Relaxed surfaces of IrNb2W3 (P4/mmm)

Miller indices refer to the conventional cell with roughly a = 3.2 Å, c = 9.7 Å. A slab's termination, or an adsorbate's site, needn't be the most stable one. Unless it was free, the lattice is the bulk crystal's, which may come from another functional.

A (001) slab (4 Ir, 8 Nb and 12 W atoms), relaxed in r2SCAN:
24
Lattice="4.5464 0 0 0 4.5464 0 0 0 33.7274" pbc="T T F"
Ir 0 0 7.683
Nb 2.273 0 8.934
Nb 0 2.273 8.934
W 2.273 2.273 10.499
W 0 0 10.6
W 2.273 0 12.115
W 0 2.273 12.115
W 0 0 13.702
W 2.273 2.273 13.661
Nb 2.273 0 15.259
Nb 0 2.273 15.259
Ir 0 0 16.864
Ir 2.273 2.273 16.864
Nb 2.273 0 18.468
Nb 0 2.273 18.468
W 0 0 20.025
W 2.273 2.273 20.066
W 2.273 0 21.612
W 0 2.273 21.612
W 0 0 23.127
W 2.273 2.273 23.229
Nb 2.273 0 24.793
Nb 0 2.273 24.793
Ir 0 0 26.044

A (001) slab with Ir beyond the crystal's formula (2 Ir, 2 Nb and 3 W atoms), relaxed in r2SCAN:
7
Lattice="3.2148 0 0 0 3.2148 0 0 0 24.2537" pbc="T T F"
Ir 0 0 7.642
Nb 1.607 1.607 8.905
W 0 0 10.577
W 1.607 1.607 12.127
W 0 0 13.677
Nb 1.607 1.607 15.348
Ir 0 0 16.612
